Relaxed surfaces of GeRh4O8 (F-43m)

Miller indices refer to the conventional cell with roughly a = 8.4 Å. A slab's termination, or an adsorbate's site, needn't be the most stable one. Unless it was free, the lattice is the bulk crystal's, which may come from another functional.

A (100) slab (3 Ge, 24 O and 12 Rh atoms), relaxed in r2SCAN:
39
Lattice="5.9879 0 0 0 5.9879 0 0 0 24.8996" pbc="T T F"
O 2.994 1.664 7.242
Rh 1.493 2.994 7.21
Rh 4.495 2.994 7.21
O 2.994 4.324 7.242
O 0 1.502 7.276
O 0 4.486 7.276
Ge 0 0 8.225
O 1.679 2.994 9.133
O 4.309 2.994 9.133
Rh 2.994 1.531 9.231
Rh 2.994 4.457 9.231
O 1.511 0 9.282
O 4.477 0 9.282
Rh 1.459 0 11.42
Rh 4.529 0 11.42
O 2.994 1.518 11.401
O 2.994 4.47 11.401
O 0 1.331 11.505
O 0 4.657 11.505
Ge 2.994 2.994 12.45
O 1.331 0 13.395
O 4.657 0 13.395
Rh 0 1.459 13.48
O 1.518 2.994 13.498
O 4.47 2.994 13.498
Rh 0 4.529 13.48
O 0 1.511 15.618
O 0 4.477 15.618
Rh 1.531 2.994 15.669
Rh 4.457 2.994 15.669
O 2.994 1.679 15.767
O 2.994 4.309 15.767
Ge 0 0 16.675
O 1.502 0 17.624
O 4.486 0 17.624
Rh 2.994 1.493 17.689
O 1.664 2.994 17.657
O 4.324 2.994 17.657
Rh 2.994 4.495 17.689
